Relaxed structures: I-43d Bi4Si3O12(100) on Pm-3m CsHgF3(100)

1 cell of Bi4Si3O12(100) on 5 of CsHgF3(100), with [001] along [012]; the film is strained by −0.1% and −0.1% in the plane and +0.2% along its normal. The learned potential PET-MAD placed the film on the substrate, for up to three pairs of terminations. DFT then relaxed up to 6 Å on each side of the interface, with the rest of the substrate held and the rest of the film rigid, and the same atoms of each slab alone.

The interface (32 Bi, 25 Cs, 75 F, 25 Hg, 96 O and 24 Si atoms), relaxed in r2SCAN+rVV10:
277
Lattice="4.5725 9.145 0 -9.145 4.5725 0 0 0 57.6" pbc="T T F"
F -2.294 2.288 6.89
F -6.866 6.86 6.89
F -2.294 6.86 6.89
F 2.279 6.86 6.89
F -2.294 11.433 6.89
Cs -4.578 4.571 7.101
Cs -0.005 4.571 7.101
Cs -4.578 9.143 7.101
Cs -0.005 9.143 7.101
Cs 4.567 9.143 7.101
Hg -2.289 2.289 9.134
Hg -6.861 6.862 9.134
Hg -2.289 6.862 9.134
Hg 2.284 6.862 9.134
Hg -2.289 11.434 9.134
F -0.003 2.275 9.184
F -6.866 4.574 9.185
F -2.294 4.574 9.185
F 2.279 4.573 9.185
F -4.575 6.847 9.184
F -0.003 6.847 9.184
F -2.294 9.146 9.185
F 2.279 9.146 9.185
F -4.575 11.42 9.184
F -0.003 11.42 9.184
F -2.288 2.283 11.424
F -6.861 6.855 11.424
F -2.288 6.855 11.424
F 2.284 6.855 11.424
F -2.288 11.428 11.424
Cs -4.576 4.569 11.474
Cs -0.004 4.569 11.474
Cs -4.576 9.142 11.474
Cs -0.004 9.142 11.474
Cs 4.569 9.142 11.474
F -4.573 2.286 13.711
Hg -2.286 2.286 13.711
F 0 2.286 13.711
F -6.859 4.572 13.711
F -2.286 4.572 13.711
F 2.286 4.572 13.711
Hg -6.859 6.859 13.711
F -4.572 6.859 13.711
Hg -2.286 6.859 13.711
F 0 6.859 13.711
Hg 2.286 6.859 13.711
F -2.286 9.145 13.711
F 2.286 9.145 13.711
F -4.572 11.431 13.711
Hg -2.286 11.431 13.711
Cs 0 0 15.998
F -2.286 2.286 15.998
Cs -4.572 4.572 15.998
Cs 0 4.572 15.998
F -6.859 6.859 15.998
F -2.286 6.859 15.998
F 2.286 6.859 15.998
Cs -4.572 9.145 15.998
Cs 0 9.145 15.998
F -2.286 11.431 15.998
F -4.573 2.286 18.284
Hg -2.286 2.286 18.284
F 0 2.286 18.284
F -6.859 4.572 18.284
F -2.286 4.572 18.284
F 2.286 4.572 18.284
Hg -6.859 6.859 18.284
F -4.572 6.859 18.284
Hg -2.286 6.859 18.284
F 0 6.859 18.284
Hg 2.286 6.859 18.284
F -2.286 9.145 18.284
F 2.286 9.145 18.284
F -4.572 11.431 18.284
Hg -2.286 11.431 18.284
Cs 0 0 20.57
F -2.286 2.286 20.57
Cs -4.572 4.572 20.57
Cs 0 4.572 20.57
F -6.859 6.859 20.57
F -2.286 6.859 20.57
F 2.286 6.859 20.57
Cs -4.572 9.145 20.57
Cs 0 9.145 20.57
F -2.286 11.431 20.57
F -4.573 2.286 22.857
Hg -2.286 2.286 22.857
F 0 2.286 22.857
F -6.859 4.572 22.857
F -2.286 4.572 22.857
F 2.286 4.572 22.857
Hg -6.859 6.859 22.857
F -4.572 6.859 22.857
Hg -2.286 6.859 22.857
F 0 6.859 22.857
Hg 2.286 6.859 22.857
F -2.286 9.145 22.857
F 2.286 9.145 22.857
F -4.572 11.431 22.857
Hg -2.286 11.431 22.857
Cs -4.726 4.686 25.032
Cs -4.568 9.244 25.035
Cs 0.199 4.621 25.082
F -7.046 6.83 25.125
Cs 0.003 9 25.14
F -2.036 11.398 25.088
F -2.23 1.845 25.181
F 2.218 6.783 25.155
F -2.299 7.15 25.223
Cs -4.571 13.551 25.183
F -2.218 4.551 26.392
Hg -2.414 2.338 27.165
F -4.997 7.279 27.152
F -4.623 11.267 27.173
F -6.764 4.295 27.295
F 2.189 8.995 27.266
F -2.262 9.204 27.265
Hg -2.547 6.738 27.361
Hg -2.363 11.32 27.405
Hg -6.909 6.791 27.516
F 0.233 1.92 27.819
Hg 2.341 6.925 27.793
F 1.761 4.9 28.291
F -0.276 6.998 28.257
O -3.393 5.667 28.93
O -2.73 2.9 29.056
F -1.247 11.366 29.488
Si -2.839 4.398 29.696
O 3.302 7.587 30.005
Bi -0.202 2.378 30.378
O -1.339 4.633 30.373
Bi 0.082 6.32 30.381
O -1.838 1.099 30.875
O -1.511 7.526 30.934
O -3.862 4.077 30.971
O -7.522 5.805 30.975
Si 2.801 8.637 31.121
Bi -0.209 11.277 31.33
Bi -3.946 11.37 31.424
O -6.599 3.42 31.846
O 1.376 8.139 31.751
O -2.217 9.942 31.877
Si -6.797 5.035 32.177
Si -2.057 8.36 32.193
O 4.069 8.563 32.215
O -0.004 2.96 32.453
O 0.287 5.641 32.601
O -5.38 5.759 32.633
O -3.478 7.72 32.705
Bi -3.224 5.098 32.959
Bi -5.574 8.019 33.022
O -4.968 10.403 33.331
Si 0.141 4.259 33.428
O -4.058 3.125 33.52
O -1.08 8.249 33.499
O -7.612 5.039 33.603
Bi 0.951 7.678 33.866
Bi -0.543 0.854 34.007
O 1.375 9.837 33.982
O 1.499 4.045 34.336
O -1.208 4.293 34.349
Si -3.853 1.987 34.694
O 3.399 8.086 34.666
Si -5.016 11.223 34.769
O -3.647 5.414 35.098
O -5.176 7.644 35.069
O -0.754 10.834 35.331
O -3.493 11.332 35.328
Bi -6.666 3.858 35.548
Bi -2.158 9.168 35.548
O -2.881 2.451 35.934
O -5.937 10.571 35.936
Si -4.411 6.51 35.999
O -8.471 4.984 36.064
O -0.354 8.038 36.066
Bi 2.077 4.193 36.451
Bi -1.757 4.257 36.451
O -0.087 2.856 36.67
O 0.409 5.595 36.67
O -5.514 5.71 36.895
O -3.31 7.313 36.896
Si 0.159 1.365 37.283
Si 0.163 7.086 37.284
O -2.142 9.725 37.664
O -2.114 12.445 37.666
O -1.187 0.684 37.9
O 1.509 7.766 37.9
Bi 3.626 7.283 38.116
Bi 1.269 10.31 38.117
O -7.912 6.076 38.502
O -0.909 6.949 38.506
O -2.563 3.156 38.626
O -6.262 9.867 38.626
Si -2.126 11.084 38.565
Bi -5.925 5.331 39.014
Bi -2.9 7.69 39.014
O -3.378 5.573 39.23
O -5.442 7.449 39.229
O -3.485 11.098 39.465
O -0.765 11.069 39.463
Si -2.698 4.227 39.848
Si -6.122 8.795 39.847
O 3.249 7.692 40.236
O 1.648 9.898 40.233
O 1.533 3.975 40.461
O -1.207 4.473 40.459
Bi 0.128 2.309 40.679
Bi 0.193 6.144 40.679
O -3.651 3.712 41.067
Si 2.448 8.796 41.13
O -5.168 9.31 41.065
O -7.213 5.752 41.197
O -1.612 7.27 41.195
Bi -4.043 11.115 41.582
Bi -0.209 11.052 41.582
O -6.449 3.309 41.801
O -2.373 9.715 41.801
O 1.345 7.997 42.026
O 3.549 9.599 42.027
Si -6.696 4.8 42.415
Si -2.127 8.224 42.414
O 0.145 2.866 42.795
O 0.173 5.586 42.797
O -5.35 5.48 43.031
O -3.473 7.543 43.031
Bi -3.232 4.997 43.247
Bi -5.59 8.023 43.248
O -7.767 4.663 43.637
O -1.053 8.362 43.633
Si 0.16 4.226 43.696
O -3.975 3.008 43.757
O -4.849 10.015 43.757
Bi -0.614 0.832 44.145
Bi 0.934 7.617 44.145
O 3.481 7.86 44.361
O 1.417 9.735 44.36
O -1.199 4.239 44.596
O 1.521 4.211 44.594
Si -3.854 1.94 44.971
Si -4.932 11.11 44.973
O -3.655 5.348 45.321
O -5.226 7.623 45.373
O -3.418 11.349 45.479
O -0.743 10.782 45.598
Bi -2.295 9.2 45.743
Bi -6.568 3.943 45.912
O -2.937 2.474 46.209
Si -4.384 6.509 46.245
O -5.808 10.576 46.266
O -8.536 4.902 46.376
Bi -1.737 4.278 46.648
Bi 2.056 4.22 46.706
O 0.439 5.758 46.718
O -0.383 8.336 46.75
O -0.107 2.841 46.847
O -3.112 7.225 46.954
O -5.477 5.677 47.125
Si 0.016 1.341 47.541
Si 0.066 7.003 47.721
O -6.185 3.143 47.835
O -2.923 9.851 47.754
Bi 0.88 9.91 48.02
O -1.392 0.73 48.072
O 1.367 7.785 48.401
Bi -5.391 11.741 48.389
O -5.113 7.73 48.645
O -8.071 6.068 48.745
Si -2.23 11.081 48.707
O -1.035 6.54 48.753
Bi -2.807 8.057 49.147
O -6.3 10.003 49.198
Bi -6.147 5.913 49.381
O -1.041 10.195 49.394
O -3.507 11.668 49.506
Si -5.598 8.71 49.954
O -6.619 7.65 50.622
O -4.193 9.018 50.652

The strained slab of I-43d Bi4Si3O12(100) alone (32 Bi, 96 O and 24 Si atoms), relaxed in r2SCAN+rVV10:
152
Lattice="4.5725 9.145 0 -9.145 4.5725 0 0 0 35.84" pbc="T T F"
O -2.123 5.29 7.138
O -1.77 2.531 7.154
Si -2.354 3.849 7.835
O 1.118 9.559 8.298
Bi -0.456 5.973 8.351
O 3.829 8.559 8.379
Bi -0.127 2.015 8.627
O -3.797 3.65 8.617
O -7.002 6.086 9.02
O -1.753 7.38 9.046
O -1.273 4.079 9.135
Si 2.383 8.922 9.067
O -6.564 3.411 9.352
Bi -0.071 11.02 9.412
O -2.57 9.847 9.713
Bi -3.979 11.705 9.746
O 1.857 7.658 9.93
O -1.637 1.067 10.029
Si -6.701 4.921 10.037
Si -2.202 8.359 10.242
O 0.192 5.58 10.622
O 0.364 2.768 10.805
O -8.033 4.478 11.015
O -5.478 5.356 11.044
O -3.463 7.58 10.987
Bi -3.278 4.997 11.055
Bi -5.593 8.012 11.124
O -0.996 8.493 11.36
O -3.923 2.902 11.498
Si 0.176 4.214 11.517
O -4.895 10.049 11.555
Bi 0.93 7.482 11.834
Bi -0.733 0.929 12.036
O 3.534 7.892 12.165
O 1.456 9.67 12.275
O -1.222 4.225 12.392
O 1.546 4.318 12.441
Si 0.748 11.027 12.792
Si -4.999 11.105 12.796
O -3.616 5.405 13.172
O -5.251 7.596 13.173
O -0.754 10.838 13.398
O -3.494 11.335 13.396
Bi -6.667 3.861 13.615
Bi -2.159 9.171 13.616
O -2.882 2.454 14.002
O -5.938 10.574 14.004
O -8.472 4.987 14.132
Si -4.412 6.513 14.067
O -0.355 8.042 14.133
Bi 2.076 4.197 14.519
Bi -1.758 4.26 14.519
O -0.088 2.86 14.738
O 0.408 5.599 14.737
O -5.515 5.714 14.963
O -3.311 7.316 14.963
Si 0.158 1.368 15.351
Si 0.162 7.089 15.351
O -2.143 9.728 15.732
O -2.114 12.448 15.733
O -1.188 0.688 15.968
O 1.508 7.77 15.968
Bi 3.626 7.287 16.184
Bi 1.268 10.313 16.184
O -7.913 6.079 16.57
O -0.91 6.952 16.574
Si -2.127 11.088 16.632
O -2.563 3.159 16.694
O -6.263 9.87 16.693
Bi -5.926 5.334 17.081
Bi -2.901 7.694 17.082
O -3.379 5.577 17.298
O -5.443 7.452 17.297
O -3.486 11.101 17.533
O -0.766 11.073 17.531
Si -2.699 4.231 17.916
Si -6.123 8.798 17.915
O 3.248 7.696 18.303
O 1.647 9.902 18.3
O 1.532 3.979 18.529
O -1.207 4.476 18.527
Bi 0.128 2.312 18.747
Bi 0.192 6.147 18.746
O -3.652 3.715 19.134
O -5.168 9.313 19.133
Si 2.447 8.8 19.198
O -7.214 5.755 19.264
O -1.613 7.274 19.262
Bi -4.044 11.119 19.65
Bi -0.21 11.056 19.65
O -6.45 3.312 19.868
O -2.374 9.719 19.869
O 1.344 8 20.094
O 3.548 9.602 20.094
Si -6.697 4.803 20.482
Si -2.128 8.227 20.481
O 0.144 2.87 20.863
O 0.172 5.589 20.864
O -5.351 5.483 21.099
O -3.474 7.546 21.099
Bi -3.233 5 21.315
Bi -5.591 8.027 21.315
O -7.768 4.666 21.704
O -1.054 8.365 21.701
O -3.976 3.011 21.824
Si 0.159 4.229 21.763
O -4.85 10.018 21.824
Bi -0.615 0.835 22.213
Bi 0.933 7.621 22.212
O 3.48 7.863 22.429
O 1.416 9.739 22.428
O -1.2 4.242 22.664
O 1.52 4.214 22.662
Si -3.855 1.943 23.039
Si -4.933 11.114 23.041
O -3.656 5.352 23.388
O -5.227 7.626 23.441
O -3.419 11.352 23.546
O -0.744 10.785 23.666
Bi -2.296 9.204 23.81
Bi -6.569 3.946 23.98
O -2.938 2.477 24.276
Si -4.385 6.512 24.312
O -5.809 10.579 24.333
O -8.537 4.905 24.444
Bi -1.737 4.281 24.715
Bi 2.055 4.224 24.774
O 0.438 5.761 24.786
O -0.384 8.339 24.817
O -0.108 2.845 24.915
O -3.113 7.228 25.022
O -5.478 5.68 25.193
Si 0.015 1.345 25.608
Si 0.065 7.006 25.789
O -2.924 9.855 25.821
O -6.186 3.146 25.902
O -1.393 0.733 26.14
Bi 0.879 9.913 26.087
O 1.366 7.788 26.469
Bi -5.392 11.744 26.457
O -5.114 7.734 26.712
O -8.072 6.071 26.812
O -1.036 6.544 26.821
Si -2.231 11.084 26.775
Bi -2.808 8.06 27.215
O -6.301 10.006 27.266
Bi -6.148 5.916 27.449
O -1.042 10.198 27.462
O -3.508 11.671 27.573
Si -5.599 8.713 28.021
O -6.62 7.653 28.69
O -4.194 9.021 28.72

The interface (32 Bi, 25 Cs, 75 F, 25 Hg, 96 O and 24 Si atoms), relaxed in r2SCAN+rVV10:
277
Lattice="4.5725 9.145 0 -9.145 4.5725 0 0 0 57.6" pbc="T T F"
Hg -2.29 2.286 6.963
F -0.002 2.28 6.981
F -6.864 4.573 6.975
F -2.292 4.573 6.975
F 2.281 4.573 6.975
Hg -6.863 6.859 6.963
F -4.574 6.853 6.981
Hg -2.29 6.859 6.963
F -0.002 6.853 6.981
Hg 2.282 6.859 6.963
F -2.292 9.145 6.975
F 2.281 9.145 6.975
F -4.574 11.425 6.981
Hg -2.29 11.431 6.963
F -0.002 11.425 6.981
Cs -4.576 4.569 9.218
Cs -0.004 4.569 9.218
Cs -4.576 9.142 9.218
Cs -0.004 9.142 9.218
Cs 4.569 9.142 9.218
F -2.288 2.281 9.283
F -6.861 6.853 9.283
F -2.288 6.853 9.283
F 2.284 6.853 9.283
F -2.288 11.426 9.283
F -4.573 2.286 11.556
Hg -2.286 2.286 11.556
F 0 2.286 11.556
F -6.859 4.572 11.556
F -2.286 4.572 11.556
F 2.286 4.572 11.556
Hg -6.859 6.859 11.556
F -4.572 6.859 11.556
Hg -2.286 6.859 11.556
F 0 6.859 11.556
Hg 2.286 6.859 11.556
F -2.286 9.145 11.556
F 2.286 9.145 11.556
F -4.572 11.431 11.556
Hg -2.286 11.431 11.556
Cs 0 0 13.842
F -2.286 2.286 13.842
Cs -4.572 4.572 13.842
Cs 0 4.572 13.842
F -6.859 6.859 13.842
F -2.286 6.859 13.842
F 2.286 6.859 13.842
Cs -4.572 9.145 13.842
Cs 0 9.145 13.842
F -2.286 11.431 13.842
F -4.573 2.286 16.128
Hg -2.286 2.286 16.128
F 0 2.286 16.128
F -6.859 4.572 16.128
F -2.286 4.572 16.128
F 2.286 4.572 16.128
Hg -6.859 6.859 16.128
F -4.572 6.859 16.128
Hg -2.286 6.859 16.128
F 0 6.859 16.128
Hg 2.286 6.859 16.128
F -2.286 9.145 16.128
F 2.286 9.145 16.128
F -4.572 11.431 16.128
Hg -2.286 11.431 16.128
Cs 0 0 18.414
F -2.286 2.286 18.414
Cs -4.572 4.572 18.414
Cs 0 4.572 18.414
F -6.859 6.859 18.414
F -2.286 6.859 18.414
F 2.286 6.859 18.414
Cs -4.572 9.145 18.414
Cs 0 9.145 18.414
F -2.286 11.431 18.414
F -4.573 2.286 20.701
Hg -2.286 2.286 20.701
F 0 2.286 20.701
F -6.859 4.572 20.701
F -2.286 4.572 20.701
F 2.286 4.572 20.701
Hg -6.859 6.859 20.701
F -4.572 6.859 20.701
Hg -2.286 6.859 20.701
F 0 6.859 20.701
Hg 2.286 6.859 20.701
F -2.286 9.145 20.701
F 2.286 9.145 20.701
F -4.572 11.431 20.701
Hg -2.286 11.431 20.701
Cs -0.001 4.55 22.935
Cs 0.002 9.127 22.884
F -2.236 2.355 22.954
Cs -4.533 4.559 22.956
F -6.845 6.824 23.015
F -2.275 6.763 22.964
F 2.209 6.832 23.003
Cs -4.535 9.109 22.973
F -2.174 11.405 22.988
Cs -4.546 13.7 22.961
F 2.216 9.156 25.043
F -6.765 4.537 25.143
F -6.849 9.07 25.077
F -2.224 9.081 25.072
F -4.499 11.419 25.057
F -0.072 6.73 25.247
Hg 2.338 6.823 25.21
Hg -2.231 11.384 25.243
F -0.051 2.082 25.329
Hg -2.223 2.234 25.29
F -4.414 2.407 25.258
Hg -6.801 6.807 25.26
F -4.431 6.821 25.346
Hg -2.259 6.807 25.316
F -2.272 4.494 25.493
Cs 0.01 9.169 27.031
Cs 0.152 4.382 27.274
F 2.576 6.91 27.333
F -6.779 6.73 27.441
F -2.109 11.335 27.434
Cs -4.623 4.567 27.475
Cs -4.288 13.496 27.544
Cs -4.679 9.19 27.621
F -2.395 7.255 27.823
F -2.092 1.418 28.166
O 0.342 7.071 29.009
O -1.917 4.86 29.43
O 2.085 4.981 29.528
Si 1.567 6.5 29.876
Bi -1.679 7.069 29.922
O 2.674 7.655 30.154
Bi 2.051 9.737 30.248
O -0.521 0.719 30.646
O -4.263 4.196 30.585
O -3.412 8.491 30.641
Si -2.634 4.335 30.78
Bi 1.328 3.961 31.312
O -7.237 5.394 31.29
O 0.983 6.121 31.418
O -2.039 2.978 31.452
O -5.801 7.903 31.606
O -2.357 5.663 31.739
Si -8.694 5.044 31.91
Si -4.318 8.535 31.945
Bi -5.26 5.503 31.959
O -0.924 8.182 32.45
O 1.484 9.549 32.487
O -4.499 10.036 32.577
O -4.088 12.689 32.569
Bi 2.803 6.833 32.929
Bi -2.542 11.185 32.86
O -0.011 1.461 33.144
O -3.785 7.596 33.222
Si 0.23 8.904 33.328
O -5.827 3.85 33.422
O 1.938 4.829 33.465
Bi -1.927 2.48 33.582
Bi -1.944 6.474 33.685
O -0.563 4.156 33.849
O -3.4 4.637 33.992
O -0.508 10.054 34.235
O 0.981 7.744 34.251
Si 0.867 4.35 34.609
Si -4.838 4.333 34.656
O -2.986 11.201 34.937
O -5.69 11.216 35.036
O -5.58 5.675 35.229
O -7.621 7.567 35.231
Bi -8.112 5.444 35.449
Bi -5.083 7.797 35.448
O -4.722 3.262 35.836
O 0.666 5.408 35.834
Si -4.314 11.192 35.899
O -0.953 1.637 35.966
O -3.098 7.028 35.964
Bi 1.436 7.391 36.351
Bi -0.915 10.42 36.352
O -0.686 7.886 36.571
O 1.207 9.927 36.57
O -4.292 9.83 36.796
O -4.332 12.554 36.796
Si -2.025 1.479 37.184
Si -2.026 7.189 37.183
O -7.676 5.791 37.564
O -5.517 7.446 37.566
O -2.288 2.964 37.8
O -1.764 5.703 37.8
Bi -0.109 4.298 38.017
Bi -3.945 4.368 38.016
O -2.561 8.131 38.403
O 3.081 9.685 38.406
O -5.09 2.58 38.526
O 1.039 6.086 38.526
Si -6.598 6.62 38.465
Bi -4.349 9.274 38.914
Bi -4.276 13.109 38.915
O -2.944 10.93 39.13
O -5.683 11.456 39.131
O -5.771 5.54 39.365
O -7.426 7.699 39.363
Si 1.977 6.62 39.748
Si -1.459 11.194 39.747
O -3.391 4.311 40.136
O -0.666 4.354 40.133
O 1.279 7.961 40.36
O -0.763 9.854 40.362
Bi -1.253 7.73 40.58
Bi 1.776 10.083 40.579
O -6.193 3.122 40.965
Si -2.027 4.333 41.03
O 2.137 5.549 40.967
O -3.239 8.496 41.097
O 3.76 9.315 41.095
Bi 1.372 3.561 41.482
Bi -5.423 5.104 41.482
O -7.545 5.6 41.702
O -5.652 7.641 41.701
O -2.005 2.971 41.927
O -2.046 5.696 41.927
Si -8.885 4.902 42.314
Si -4.311 8.338 42.315
O -0.817 8.078 42.695
O 1.342 9.732 42.697
O -4.575 9.823 42.931
O -4.05 12.562 42.931
Bi 2.914 6.655 43.147
Bi -2.395 11.157 43.148
O -0.274 1.272 43.534
O -3.778 7.398 43.537
Si 0.261 8.906 43.596
O -5.82 3.8 43.657
O 1.768 4.867 43.657
Bi -2.062 2.415 44.045
Bi -1.99 6.25 44.046
O -0.657 4.072 44.261
O -3.397 4.598 44.262
O 1.087 7.826 44.496
O -0.567 9.985 44.494
Si 0.841 4.323 44.872
Si -4.894 4.391 44.874
O -5.697 11.1 45.221
O -2.934 11.208 45.274
O -5.611 5.744 45.379
O 1.476 2.972 45.499
Bi -8.003 5.354 45.643
Bi -5.074 7.926 45.813
O 0.718 5.377 46.109
Si -4.331 11.213 46.145
O -4.795 3.369 46.166
O -3.126 6.927 46.277
Bi 1.441 7.419 46.548
O 1.32 10.048 46.618
Bi -0.881 10.419 46.607
O -0.697 1.792 46.65
O -0.686 7.861 46.747
O -4.521 12.66 46.854
O -4.34 9.839 47.025
Si -1.96 7.06 47.441
Si -2.033 1.352 47.621
O -7.106 5.242 47.654
O -5.943 7.752 47.735
Bi -0.196 3.747 47.92
O -1.604 5.567 47.973
O -2.188 2.862 48.302
Bi -4.114 4.401 48.289
O -2.916 11.362 48.545
Si -6.538 6.534 48.607
O -2.472 7.999 48.645
O 2.83 9.339 48.654
Bi -4.039 13.404 49.048
O -4.959 2.631 49.098
O 1.184 2.381 49.295
Bi -3.75 9.445 49.282
O -5.302 5.865 49.406
Si -1.842 11.562 49.854
O -2.077 10.109 50.523
O -7.01 3.726 50.553
